Relaxed structures from a DFT study of a Si dangling bond (backed by two O and one Si) near the interface of SiO2 on Si(110)

They can include metastable forms and reference structures, such as a clean host or a free molecule. Learned potentials proposed many of the starting structures, and made any amorphous part.

A reaction's end (H7O74Si152, net moment 1 μB), relaxed in r2SCAN:
233
Lattice="10.8886 0 0 0 11.5491 0 -0.1241 0.8352 31.0585" pbc="T T T"
Si 1.494 0.308 0.628
Si 7.918 2.15 0.64
Si 1.514 4.088 0.556
Si 2.858 6.037 0.696
Si 7.95 6.073 0.661
Si 1.429 7.889 0.679
Si 2.717 9.86 0.715
Si 6.62 0.2 0.843
Si 2.897 2.191 0.785
Si 8.062 9.918 0.822
Si 6.663 4.123 0.861
Si 6.68 8.027 0.875
Si 9.496 2.188 2.443
Si 0.02 4.104 2.449
Si 0.005 0.286 2.504
Si 9.513 6.03 2.465
Si 10.875 7.948 2.556
Si 9.535 9.898 2.633
Si 4.063 6.031 2.711
Si 3.985 9.873 2.703
Si 5.339 0.237 2.773
Si 4.045 2.195 2.803
Si 5.391 4.108 2.794
Si 5.374 7.984 2.79
Si 1.287 0.27 4.517
Si 8.178 2.183 4.459
Si 1.281 4.115 4.486
Si 8.181 6.03 4.471
Si 1.291 7.953 4.535
Si 6.812 0.259 4.584
Si 2.629 2.194 4.632
Si 6.83 4.108 4.606
Si 2.646 6.033 4.568
Si 6.822 7.959 4.612
Si 2.628 9.885 4.59
Si 8.174 9.888 4.569
Si 9.496 2.187 6.425
Si 10.844 4.116 6.436
Si 9.492 6.041 6.439
Si 5.419 0.267 6.486
Si 10.849 0.264 6.466
Si 4.054 2.195 6.503
Si 5.428 4.113 6.497
Si 4.056 6.035 6.466
Si 5.42 7.96 6.504
Si 10.849 7.957 6.473
Si 4.053 9.89 6.477
Si 9.502 9.888 6.502
Si 1.344 0.267 8.383
Si 6.772 0.269 8.403
Si 2.698 2.195 8.417
Si 8.133 2.192 8.358
Si 1.336 4.12 8.358
Si 6.775 4.118 8.414
Si 2.704 6.041 8.39
Si 8.129 6.045 8.371
Si 1.346 7.967 8.382
Si 6.769 7.97 8.43
Si 2.707 9.892 8.411
Si 8.131 9.893 8.414
Si 4.059 2.2 10.337
Si 9.514 2.198 10.271
Si -0.029 4.126 10.28
Si 5.415 4.122 10.331
Si 4.067 6.053 10.312
Si 9.509 6.057 10.284
Si -0.017 7.974 10.304
Si 4.065 9.9 10.34
Si 9.517 9.899 10.315
Si -0.018 11.82 10.308
Si 5.417 11.823 10.323
Si 5.421 7.976 10.361
Si 2.687 2.207 12.247
Si 8.157 2.203 12.195
Si 1.336 4.142 12.204
Si 6.8 4.133 12.23
Si 2.705 6.061 12.226
Si 8.156 6.061 12.217
Si 1.342 7.988 12.228
Si 8.167 9.905 12.245
Si 1.337 11.827 12.243
Si 6.802 11.826 12.219
Si 6.797 7.996 12.28
Si 2.706 9.906 12.269
Si 4.088 2.204 14.136
Si 9.536 2.211 14.098
Si -0.01 4.138 14.131
Si 5.427 4.133 14.139
Si 4.113 6.089 14.112
Si 9.521 6.075 14.132
Si -0.018 7.999 14.149
Si 5.437 11.845 14.129
Si 5.431 8.019 14.215
Si 4.062 9.936 14.215
Si 9.512 9.919 14.189
Si -0.006 11.839 14.183
Si 1.501 4.129 15.944
Si 8.212 2.223 16.023
Si 6.795 4.122 16.044
Si 2.754 6.088 16.005
Si 8.086 6.078 16.004
Si 1.381 8.013 16.046
Si 6.778 11.877 16.045
Si 2.821 2.19 16.104
Si 8.08 9.931 16.074
Si 1.338 11.888 16.126
Si 6.711 8.013 16.207
Si 2.714 9.955 16.172
Si 0.208 4.203 17.832
Si 9.565 5.973 17.78
Si 10.761 8.007 17.844
Si 9.631 2.387 17.91
Si 9.459 9.999 17.945
Si 5.49 4.172 18.004
Si 4.033 6.015 17.956
Si 5.482 11.801 18.001
Si 4.181 2.219 18.059
Si -0.048 11.884 18.061
Si 5.289 7.962 18.166
Si 3.992 9.996 18.184
O 8.626 2.896 19.13
H 3.272 2.23 19.247
O 8.747 5.674 19.241
O 6.575 11.656 19.248
O 1.002 4.329 19.299
O 3.09 5.962 19.319
O 6.446 4.33 19.358
O 0.85 11.685 19.438
O 8.632 9.953 19.459
O 6.102 7.675 19.61
O 3.075 10.261 19.562
Si 8.013 4.268 19.722
Si 0.427 7.936 20.068
Si 1.906 5.326 20.196
H 9.123 8.707 20.247
H 9.16 7.063 20.345
Si 7.475 10.817 20.269
Si 1.731 10.695 20.363
O 9.619 7.897 20.639
O 0.999 6.585 20.731
O 0.929 9.309 20.728
Si 6.082 8.183 21.138
O 6.67 9.697 21.112
O 8.289 4.202 21.286
O 8.123 11.864 21.312
O 2.475 4.553 21.48
O 4.605 8.235 21.804
O 1.928 11.432 21.774
O 6.976 7.208 22.101
O 3.054 2.107 22.346
O 4.931 3.971 22.348
Si 3.333 3.691 22.522
O 6.618 2.023 22.747
Si 7.701 0.832 22.794
Si 8.717 4.612 22.768
O 9.175 6.175 22.845
Si 2.066 0.98 22.957
O 9.951 3.717 23.262
Si 8.077 7.281 23.318
O 0.691 1.687 23.438
Si 6.067 3.405 23.373
Si 4.422 8.346 23.416
O 8.393 8.876 23.462
O 9.018 1.273 23.586
O 7.345 4.376 23.614
O 6.989 11.173 23.562
O 3.182 9.29 23.782
Si 10.199 2.288 23.992
O 4.1 6.865 24.004
O 5.804 8.929 24.045
O 2.92 4.043 24.056
Si 7.206 9.729 24.213
O 2.686 11.79 24.261
O 0.771 10.109 24.628
O 5.321 3.238 24.81
H 0.326 9.271 24.77
Si 2.371 10.283 24.78
O 7.8 6.855 24.87
Si 3.883 3.781 25.346
Si 3.595 6.686 25.542
O 10.117 2.533 25.594
O 1.99 6.933 25.638
O 7.587 9.949 25.763
O 10.276 7.16 25.919
O 9.063 4.881 26.132
O 4.007 5.219 26.089
Si 8.799 6.477 26.102
H 6.66 0.719 26.315
O 3.244 2.67 26.307
O 2.851 10.024 26.308
O 4.348 7.841 26.371
Si 0.795 7.022 26.725
Si 9.449 3.438 26.764
Si 6.758 10.896 26.809
O 5.298 10.265 26.969
Si 4.057 9.268 27.083
O 8.11 2.795 27.415
O 8.131 7.041 27.452
O 1.355 1.298 27.581
Si 2.634 2.267 27.739
O 0.857 5.746 27.682
O 1.012 8.3 27.674
O 10.46 3.579 28.02
O 7.471 10.857 28.255
O 9.852 12.015 28.362
O 2.166 3.622 28.5
O 9.684 9.412 28.501
O 3.727 1.469 28.629
Si 0.784 4.452 28.627
O 3.842 8.885 28.639
O 7.363 4.947 28.707
Si 7.43 3.348 28.784
Si 7.401 6.544 28.803
Si 0.531 12.112 28.762
O 5.906 2.834 28.855
O 5.891 7.134 28.866
Si 0.359 9.168 28.858
O 1.109 10.604 28.92
Si 8.928 10.79 28.904
Si 4.745 7.981 29.648
Si 4.79 2.044 29.705
O 8.283 2.903 30.098
O 8.279 6.973 30.105
O 0.669 1.323 30.185
O 0.551 4.859 30.171
O 0.482 8.487 30.312
O 3.747 6.98 30.438
O 8.853 10.86 30.509
O 5.521 0.879 30.552
H 3.53 10.697 30.627
O 3.989 3.022 30.712
O 5.505 8.982 30.657
H 5.586 5.02 30.782

A reaction's end (H7O74Si152, net moment 1 μB), relaxed in r2SCAN:
233
Lattice="10.8886 0 0 0 11.5491 0 -0.1241 0.8352 31.0585" pbc="T T T"
Si 1.511 4.094 0.538
Si 1.498 0.312 0.619
Si 7.92 2.15 0.636
Si 7.954 6.077 0.645
Si 2.856 6.039 0.693
Si 1.431 7.894 0.665
Si 2.72 9.864 0.704
Si 6.619 0.203 0.841
Si 2.898 2.2 0.772
Si 8.063 9.922 0.814
Si 6.669 4.126 0.853
Si 6.681 8.03 0.861
Si 9.499 2.194 2.439
Si 0.022 4.111 2.438
Si 0.009 0.293 2.497
Si 9.516 6.037 2.453
Si -0.009 7.955 2.548
Si 9.537 9.904 2.626
Si 4.065 6.038 2.706
Si 3.987 9.88 2.694
Si 5.339 0.246 2.77
Si 4.047 2.205 2.793
Si 5.396 4.116 2.786
Si 5.378 7.991 2.779
Si 1.291 0.279 4.508
Si 8.181 2.192 4.454
Si 1.283 4.124 4.476
Si 8.185 6.04 4.46
Si 1.294 7.962 4.529
Si 6.813 0.268 4.58
Si 2.632 2.203 4.621
Si 6.833 4.118 4.598
Si 2.649 6.041 4.563
Si 6.825 7.968 4.601
Si 2.632 9.894 4.582
Si 8.177 9.897 4.56
Si 9.497 2.194 6.421
Si 10.846 4.125 6.427
Si 9.494 6.049 6.43
Si 5.422 0.275 6.482
Si 10.853 0.273 6.456
Si 4.055 2.202 6.494
Si 5.431 4.122 6.49
Si 4.056 6.041 6.462
Si 5.423 7.968 6.493
Si 10.853 7.967 6.469
Si 4.054 9.896 6.471
Si 9.504 9.896 6.491
Si 1.344 0.273 8.377
Si 6.772 0.274 8.406
Si 2.7 2.202 8.409
Si 8.134 2.198 8.355
Si 1.335 4.124 8.354
Si 6.776 4.123 8.41
Si 2.704 6.046 8.387
Si 8.131 6.052 8.362
Si 1.345 7.97 8.384
Si 6.769 7.973 8.422
Si 2.706 9.897 8.405
Si 8.13 9.897 8.401
Si 4.055 2.201 10.331
Si 9.505 2.197 10.276
Si -0.029 4.129 10.278
Si 5.418 4.125 10.329
Si 4.059 6.05 10.315
Si 9.502 6.056 10.281
Si -0.016 7.975 10.311
Si 4.058 9.898 10.342
Si 9.509 9.896 10.307
Si -0.021 11.822 10.301
Si 5.415 11.824 10.329
Si 5.419 7.976 10.353
Si 2.68 2.201 12.238
Si 8.145 2.196 12.203
Si 1.329 4.134 12.208
Si 6.791 4.128 12.237
Si 2.698 6.055 12.23
Si 8.148 6.058 12.212
Si 1.337 7.979 12.249
Si 8.159 9.9 12.232
Si 1.332 11.818 12.237
Si 6.79 11.815 12.238
Si 6.787 7.987 12.278
Si 2.701 9.902 12.273
Si 4.073 2.187 14.13
Si 9.522 2.192 14.108
Si -0.028 4.127 14.131
Si 5.415 4.117 14.148
Si 4.088 6.073 14.133
Si 9.501 6.065 14.134
Si -0.018 7.981 14.181
Si 5.422 7.999 14.214
Si 4.044 9.91 14.225
Si 9.501 9.897 14.164
Si -0.017 11.819 14.17
Si 5.424 11.828 14.157
Si 8.209 2.197 16.041
Si 1.464 4.116 15.954
Si 6.791 4.094 16.05
Si 2.722 6.074 16.029
Si 8.073 6.055 16.006
Si 8.082 9.911 16.045
Si 2.776 2.176 16.072
Si 1.313 7.98 16.134
Si 1.333 11.857 16.112
Si 6.777 11.854 16.081
Si 6.708 7.995 16.2
Si 2.682 9.907 16.18
Si 9.519 5.953 17.814
Si 9.639 2.343 17.938
Si 0.182 4.199 17.854
Si 9.416 9.982 17.945
Si 4.12 2.2 18.02
Si 5.47 4.121 18
Si 4.042 5.988 17.964
Si 10.7 7.983 17.973
Si -0.044 11.834 18.044
Si 5.441 11.807 18.031
Si 5.293 7.942 18.172
Si 3.985 9.971 18.182
H 3.212 2.221 19.208
O 8.618 2.798 19.159
O 8.652 5.558 19.189
O 1.004 4.339 19.293
O 3.126 5.912 19.328
O 8.491 10.153 19.298
O 6.399 4.182 19.371
O 0.854 11.617 19.412
O 6.388 11.749 19.378
O 6.107 7.659 19.6
O 3.098 10.251 19.561
Si 7.973 4.172 19.731
Si 1.916 5.324 20.209
Si 0.294 7.913 20.241
Si 7.417 10.865 20.259
Si 1.74 10.65 20.366
H 9.172 7.121 20.649
O 1.062 6.58 20.763
O 0.994 9.271 20.772
O 9.668 7.925 20.855
Si 6.125 8.183 21.128
O 6.657 9.709 21.096
O 8.254 4.158 21.295
O 8.092 11.884 21.317
O 2.483 4.503 21.467
O 4.643 8.203 21.798
O 1.934 11.435 21.756
O 7.016 7.208 22.09
O 3.073 2.089 22.377
O 4.938 3.962 22.368
H 10.207 10.463 22.418
Si 3.341 3.679 22.532
Si 7.686 0.813 22.811
O 6.6 1.999 22.789
Si 8.708 4.578 22.77
O 9.185 6.127 22.864
Si 2.074 0.962 22.957
O 9.948 3.675 23.242
Si 8.118 7.277 23.301
O 0.686 1.646 23.439
Si 6.065 3.39 23.398
Si 4.446 8.322 23.404
O 8.415 8.872 23.49
O 9.011 1.24 23.608
O 7.35 4.346 23.638
O 6.987 11.147 23.579
O 3.209 9.278 23.759
Si 10.196 2.261 23.99
O 4.115 6.848 24.007
H 0.308 9.777 23.972
O 2.917 4.043 24.061
O 5.816 8.903 24.058
Si 7.214 9.705 24.23
O 2.668 11.747 24.256
O 5.315 3.233 24.834
O 0.803 9.878 24.791
Si 2.381 10.232 24.777
O 7.8 6.845 24.852
Si 3.877 3.782 25.353
Si 3.599 6.68 25.54
O 10.125 2.522 25.592
O 2 6.931 25.628
O 7.58 9.938 25.785
O 10.265 7.123 25.918
O 9.033 4.86 26.123
O 4.004 5.215 26.102
Si 8.789 6.461 26.083
H 6.639 0.71 26.318
O 3.233 2.668 26.31
O 2.865 10.021 26.308
O 4.356 7.83 26.377
Si 0.792 7.038 26.695
Si 9.451 3.43 26.754
Si 6.751 10.89 26.818
O 5.3 10.251 27.011
Si 4.058 9.254 27.086
O 8.122 2.776 27.421
O 8.117 7.025 27.438
O 1.353 1.298 27.586
Si 2.629 2.27 27.742
O 0.879 5.761 27.668
O 1.008 8.299 27.67
O 10.463 3.593 28.01
O 7.467 10.873 28.267
O 9.853 12.017 28.362
O 2.163 3.621 28.511
O 9.676 9.412 28.509
O 3.721 1.472 28.636
Si 0.787 4.471 28.608
O 3.828 8.865 28.644
O 7.37 4.935 28.723
Si 7.441 3.336 28.782
Si 7.403 6.535 28.792
Si 0.354 9.165 28.846
Si 0.529 12.11 28.76
O 5.917 2.824 28.86
O 5.892 7.12 28.874
O 1.105 10.603 28.928
Si 8.927 10.794 28.901
Si 4.745 7.971 29.644
Si 4.791 2.045 29.703
O 8.292 2.893 30.103
O 8.283 6.974 30.095
O 0.663 1.322 30.186
O 0.55 4.874 30.159
O 0.479 8.488 30.308
O 3.758 6.97 30.45
O 8.859 10.872 30.511
O 5.512 0.88 30.561
H 3.538 10.701 30.622
O 3.998 3.03 30.713
O 5.502 8.981 30.652
H 5.585 5.021 30.781

A reaction's end (H7O74Si152, net moment 1 μB), relaxed in r2SCAN:
233
Lattice="10.8886 0 0 0 11.5491 0 -0.1241 0.8352 31.0585" pbc="T T T"
Si 1.5 0.317 0.628
Si 7.924 2.159 0.641
Si 1.519 4.097 0.556
Si 2.863 6.045 0.696
Si 7.956 6.082 0.661
Si 1.435 7.898 0.678
Si 2.723 9.869 0.716
Si 6.624 0.21 0.843
Si 2.903 2.201 0.786
Si 8.067 9.927 0.822
Si 6.669 4.133 0.862
Si 6.684 8.037 0.874
Si 9.501 2.197 2.443
Si 0.025 4.113 2.45
Si 0.01 0.295 2.504
Si 9.518 6.039 2.465
Si -0.008 7.957 2.556
Si 9.54 9.907 2.633
Si 4.068 6.04 2.711
Si 3.99 9.883 2.704
Si 5.344 0.246 2.773
Si 4.051 2.204 2.804
Si 5.396 4.117 2.794
Si 5.379 7.993 2.79
Si 1.292 0.28 4.517
Si 8.183 2.193 4.459
Si 1.286 4.125 4.486
Si 8.186 6.04 4.471
Si 1.296 7.962 4.535
Si 6.817 0.268 4.584
Si 2.634 2.203 4.632
Si 6.835 4.118 4.606
Si 2.651 6.042 4.568
Si 6.827 7.969 4.611
Si 2.633 9.895 4.59
Si 8.18 9.897 4.569
Si 9.501 2.196 6.425
Si 10.849 4.126 6.435
Si 9.497 6.05 6.439
Si 5.424 0.276 6.486
Si 10.854 0.274 6.466
Si 4.059 2.204 6.503
Si 5.432 4.123 6.497
Si 4.061 6.044 6.466
Si 5.425 7.969 6.504
Si 10.854 7.967 6.473
Si 4.058 9.899 6.477
Si 9.507 9.897 6.501
Si 1.349 0.277 8.383
Si 6.777 0.279 8.403
Si 2.703 2.204 8.417
Si 8.138 2.202 8.357
Si 1.341 4.13 8.358
Si 6.78 4.128 8.413
Si 2.709 6.05 8.39
Si 8.134 6.055 8.371
Si 1.351 7.976 8.382
Si 6.774 7.979 8.43
Si 2.712 9.901 8.411
Si 8.136 9.902 8.413
Si -0.013 0.28 10.308
Si 5.422 0.283 10.323
Si 4.064 2.209 10.337
Si 9.519 2.207 10.271
Si -0.024 4.135 10.28
Si 5.42 4.131 10.331
Si 4.072 6.062 10.312
Si 9.514 6.066 10.284
Si -0.012 7.983 10.304
Si 4.07 9.909 10.34
Si 9.522 9.908 10.315
Si 5.426 7.985 10.361
Si 2.692 2.216 12.247
Si 8.162 2.212 12.194
Si 6.805 4.142 12.23
Si 1.341 4.151 12.204
Si 2.71 6.069 12.225
Si 8.161 6.07 12.217
Si 1.347 7.997 12.227
Si 8.172 9.914 12.244
Si 1.342 11.835 12.243
Si 6.807 11.835 12.219
Si 6.802 8.005 12.28
Si 2.71 9.915 12.269
Si 4.093 2.213 14.135
Si 9.541 2.22 14.098
Si -0.005 4.146 14.13
Si 5.432 4.141 14.138
Si 4.118 6.098 14.112
Si 9.526 6.084 14.131
Si -0.013 8.007 14.149
Si 5.441 11.854 14.129
Si 5.436 8.027 14.214
Si 4.067 9.945 14.214
Si 9.517 9.927 14.188
Si -0.001 11.847 14.182
Si 1.506 4.137 15.944
Si 8.217 2.231 16.022
Si 6.8 4.13 16.044
Si 2.759 6.096 16.005
Si 8.091 6.086 16.003
Si 1.386 8.021 16.045
Si 6.783 11.885 16.044
Si 2.826 2.198 16.104
Si 8.084 9.94 16.074
Si 1.343 11.897 16.125
Si 6.715 8.021 16.207
Si 2.719 9.963 16.172
Si 0.213 4.211 17.832
Si 9.57 5.981 17.779
Si 10.767 8.014 17.843
Si 9.635 2.395 17.909
Si 9.465 10.007 17.943
Si 5.495 4.18 18.004
Si 4.038 6.023 17.956
Si 5.487 11.809 18.001
Si 4.186 2.227 18.058
Si -0.043 11.892 18.06
Si 5.294 7.97 18.165
Si 3.997 10.004 18.184
O 8.631 2.904 19.129
H 3.277 2.237 19.246
O 8.751 5.682 19.24
O 6.581 11.663 19.247
O 1.006 4.336 19.298
O 3.095 5.969 19.318
O 6.451 4.338 19.358
O 0.853 11.693 19.438
O 8.638 9.96 19.458
O 6.108 7.682 19.609
O 3.08 10.27 19.561
Si 8.018 4.277 19.721
Si 0.431 7.944 20.068
Si 1.91 5.333 20.195
H 9.129 8.717 20.245
H 9.164 7.074 20.341
Si 7.481 10.825 20.268
Si 1.735 10.703 20.363
O 9.624 7.907 20.637
O 1.004 6.593 20.73
O 0.935 9.316 20.727
Si 6.088 8.191 21.137
O 6.676 9.705 21.111
O 8.297 4.211 21.284
O 8.129 11.872 21.31
O 2.479 4.559 21.479
O 4.611 8.242 21.802
O 1.932 11.441 21.774
O 6.982 7.215 22.1
O 3.06 2.114 22.346
O 4.936 3.979 22.346
Si 3.338 3.699 22.521
O 6.624 2.032 22.744
Si 7.707 0.841 22.791
Si 8.723 4.621 22.767
O 9.181 6.184 22.845
Si 2.071 0.988 22.956
O 9.957 3.727 23.262
Si 8.082 7.29 23.317
O 0.697 1.697 23.438
Si 6.073 3.414 23.371
Si 4.427 8.355 23.414
O 8.398 8.885 23.46
O 9.025 1.282 23.583
O 7.349 4.386 23.612
O 6.995 11.182 23.56
O 3.186 9.298 23.779
Si 10.204 2.297 23.992
O 4.105 6.874 24.003
O 5.809 8.939 24.043
O 2.926 4.051 24.055
Si 7.211 9.738 24.211
O 2.691 11.798 24.26
O 0.776 10.116 24.628
O 5.327 3.246 24.808
H 0.333 9.276 24.764
Si 2.377 10.29 24.779
O 7.805 6.864 24.87
Si 3.89 3.789 25.344
Si 3.601 6.694 25.541
O 10.121 2.542 25.594
O 1.995 6.941 25.638
O 7.591 9.959 25.762
O 10.282 7.168 25.918
O 9.068 4.89 26.131
O 4.014 5.228 26.087
Si 8.804 6.486 26.101
H 6.662 0.728 26.312
O 3.251 2.678 26.306
O 2.858 10.033 26.306
O 4.354 7.849 26.369
Si 0.8 7.032 26.725
Si 9.455 3.446 26.763
Si 6.763 10.905 26.808
O 5.304 10.272 26.972
Si 4.063 9.276 27.082
O 8.116 2.804 27.416
O 8.137 7.051 27.452
O 1.361 1.308 27.581
Si 2.64 2.277 27.739
O 0.861 5.758 27.684
O 1.017 8.311 27.672
O 10.466 3.588 28.019
O 7.478 10.87 28.253
O 9.859 12.026 28.363
O 2.173 3.633 28.498
O 9.69 9.424 28.501
O 3.733 1.479 28.629
Si 0.789 4.462 28.627
O 3.846 8.892 28.639
O 7.371 4.956 28.708
Si 7.436 3.357 28.785
Si 7.407 6.554 28.803
Si 0.538 12.122 28.762
O 5.912 2.845 28.856
O 5.896 7.142 28.866
Si 0.365 9.179 28.857
O 1.116 10.614 28.92
Si 8.934 10.801 28.904
Si 4.75 7.989 29.648
Si 4.795 2.055 29.706
O 8.289 2.912 30.099
O 8.285 6.984 30.105
O 0.675 1.333 30.185
O 0.556 4.866 30.171
O 0.488 8.496 30.311
O 3.752 6.988 30.438
O 8.857 10.871 30.508
O 5.526 0.889 30.552
H 3.537 10.706 30.628
O 3.993 3.032 30.712
O 5.51 8.991 30.657
H 5.591 5.029 30.783

A reaction's end (H7O74Si152, net moment 1 μB), relaxed in r2SCAN:
233
Lattice="10.8886 0 0 0 11.5491 0 -0.1241 0.8352 31.0585" pbc="T T T"
Si 1.528 4.111 0.536
Si 1.502 0.325 0.618
Si 7.93 2.166 0.628
Si 7.966 6.09 0.637
Si 2.873 6.058 0.685
Si 1.44 7.907 0.681
Si 2.728 9.878 0.707
Si 6.634 0.215 0.837
Si 2.908 2.21 0.765
Si 6.677 4.141 0.848
Si 8.075 9.932 0.817
Si 6.693 8.042 0.862
Si 9.509 2.209 2.433
Si 0.036 4.125 2.436
Si 9.525 6.049 2.449
Si 0.019 0.307 2.498
Si 0 7.967 2.558
Si 9.549 9.917 2.627
Si 4.078 6.05 2.702
Si 3.999 9.892 2.694
Si 5.351 0.259 2.766
Si 4.056 2.216 2.788
Si 5.407 4.127 2.783
Si 5.389 8.002 2.779
Si 1.302 0.291 4.509
Si 8.192 2.205 4.45
Si 1.295 4.136 4.475
Si 8.195 6.051 4.457
Si 1.306 7.972 4.535
Si 6.824 0.28 4.577
Si 2.644 2.215 4.619
Si 6.843 4.129 4.598
Si 2.662 6.052 4.56
Si 6.836 7.979 4.601
Si 2.644 9.906 4.582
Si 8.188 9.909 4.561
Si 9.507 2.205 6.419
Si 10.857 4.135 6.426
Si 9.504 6.059 6.427
Si -0.025 0.284 6.457
Si 5.433 0.286 6.479
Si 4.066 2.212 6.493
Si 5.441 4.132 6.49
Si 4.067 6.052 6.462
Si -0.025 7.977 6.474
Si 5.434 7.979 6.494
Si 4.065 9.907 6.471
Si 9.515 9.906 6.494
Si 1.354 0.282 8.378
Si 6.783 0.283 8.403
Si 2.71 2.211 8.407
Si 8.145 2.208 8.354
Si 1.346 4.134 8.354
Si 6.786 4.133 8.411
Si 2.715 6.055 8.389
Si 8.141 6.061 8.359
Si 1.356 7.98 8.389
Si 6.779 7.982 8.424
Si 2.717 9.906 8.406
Si 8.142 9.906 8.405
Si -0.012 0.28 10.303
Si 5.426 0.282 10.324
Si 4.066 2.208 10.328
Si 9.516 2.207 10.275
Si -0.017 4.138 10.279
Si 5.427 4.134 10.331
Si 4.07 6.06 10.318
Si 9.513 6.065 10.277
Si -0.005 7.983 10.317
Si 4.066 9.906 10.344
Si 9.519 9.903 10.315
Si 5.429 7.985 10.355
Si 2.69 2.207 12.234
Si 8.154 2.205 12.199
Si 1.345 4.143 12.207
Si 6.8 4.136 12.24
Si 2.711 6.064 12.237
Si 8.157 6.064 12.204
Si 8.168 9.905 12.242
Si 1.34 11.824 12.238
Si 6.801 11.821 12.23
Si 1.346 7.986 12.26
Si 6.795 7.992 12.283
Si 2.71 9.908 12.277
Si 4.085 2.194 14.122
Si 9.533 2.207 14.103
Si -0.013 4.134 14.129
Si 4.092 6.077 14.148
Si 9.512 6.065 14.121
Si 5.433 11.832 14.142
Si 5.424 4.123 14.154
Si -0.011 7.985 14.193
Si 5.433 8.002 14.224
Si 4.053 9.913 14.229
Si 9.51 9.902 14.18
Si -0.014 11.826 14.168
Si 8.225 2.219 16.036
Si 1.465 4.11 15.964
Si 2.717 6.073 16.044
Si 8.084 6.055 15.983
Si 6.806 11.874 16.047
Si 2.785 2.175 16.059
Si 6.783 4.106 16.069
Si 8.09 9.92 16.067
Si 1.347 11.86 16.097
Si 1.301 7.976 16.159
Si 6.725 7.994 16.213
Si 2.681 9.904 16.183
Si 9.493 5.879 17.809
Si 9.64 2.323 17.948
Si 0.192 4.165 17.873
Si 4.121 2.185 18.007
Si 5.447 4.117 18.028
Si 4.017 5.999 17.994
Si 10.588 7.97 18.03
Si 9.437 10.042 17.96
Si 5.481 11.819 17.978
Si 0.001 11.855 18.038
Si 5.296 7.94 18.17
Si 4.032 9.995 18.151
H 8.982 7.765 18.339
O 8.607 5.441 19.129
H 3.218 2.174 19.197
O 8.595 2.707 19.17
O 1.012 4.317 19.31
O 3.056 5.987 19.334
O 6.438 11.732 19.322
O 6.368 4.096 19.404
O 8.605 10.188 19.399
O 0.901 11.61 19.396
O 6.102 7.658 19.599
O 3.229 10.384 19.554
Si 7.951 4.089 19.736
Si 1.877 5.343 20.227
Si 0.28 7.94 20.295
Si 1.833 10.672 20.338
Si 7.432 10.896 20.269
O 1.207 9.217 20.642
O 0.955 6.551 20.788
H 9.271 8.886 20.79
O 9.749 8.098 21.082
Si 6.136 8.179 21.124
O 6.705 9.698 21.079
O 8.252 4.098 21.296
O 8.061 11.919 21.343
O 2.489 4.547 21.479
O 1.951 11.434 21.747
O 4.656 8.228 21.796
O 7.012 7.205 22.092
O 3.046 2.111 22.36
O 4.93 3.97 22.383
Si 3.331 3.694 22.536
Si 7.668 0.821 22.848
O 6.572 1.997 22.841
Si 8.713 4.565 22.755
O 9.205 6.106 22.841
Si 2.069 0.964 22.946
O 9.948 3.662 23.244
Si 8.157 7.274 23.257
O 0.678 1.634 23.435
Si 6.059 3.41 23.418
Si 4.459 8.327 23.403
O 8.43 8.876 23.461
O 8.996 1.239 23.64
O 7.354 4.355 23.635
O 6.978 11.135 23.591
O 3.221 9.278 23.768
Si 10.195 2.251 23.995
O 4.114 6.853 24.003
O 2.906 4.049 24.068
O 5.83 8.891 24.065
Si 7.231 9.689 24.226
O 2.696 11.775 24.249
H 0.376 9.206 24.587
O 0.792 10.07 24.593
O 7.847 6.861 24.826
Si 2.389 10.262 24.752
O 5.314 3.278 24.859
Si 3.863 3.801 25.363
Si 3.6 6.703 25.538
O 10.142 2.528 25.598
O 1.999 6.983 25.627
O 7.607 9.915 25.781
O 10.292 7.169 25.925
O 9.085 4.886 26.123
O 3.969 5.237 26.114
Si 8.813 6.482 26.069
H 6.716 0.712 26.302
O 3.226 2.683 26.32
O 2.85 10.018 26.292
O 4.366 7.847 26.373
Si 0.811 7.035 26.72
Si 9.468 3.444 26.751
Si 6.777 10.886 26.796
O 5.299 10.292 26.944
Si 4.069 9.282 27.063
O 8.126 2.806 27.408
O 8.13 7.036 27.423
O 1.357 1.295 27.593
Si 2.633 2.267 27.749
O 0.902 5.737 27.651
O 1.022 8.288 27.706
O 10.468 3.591 28.021
O 7.464 10.846 28.261
O 9.849 12.012 28.357
O 2.168 3.61 28.534
O 9.684 9.408 28.508
O 3.732 1.47 28.635
Si 0.796 4.464 28.616
O 3.861 8.913 28.629
O 7.363 4.955 28.714
O 5.923 2.832 28.85
Si 7.443 3.357 28.771
Si 7.411 6.554 28.78
Si 0.525 12.112 28.764
O 5.905 7.152 28.863
Si 0.357 9.168 28.867
O 1.104 10.606 28.937
Si 8.925 10.787 28.898
Si 4.759 8.005 29.632
Si 4.803 2.049 29.698
O 8.296 2.915 30.092
O 8.293 6.987 30.085
O 0.654 1.326 30.19
O 0.559 4.895 30.158
O 0.472 8.5 30.332
O 3.76 7.007 30.431
O 8.861 10.871 30.506
O 5.531 0.887 30.554
H 3.542 10.711 30.621
O 4.012 3.032 30.71
O 5.515 9.003 30.652
H 5.589 5.038 30.779
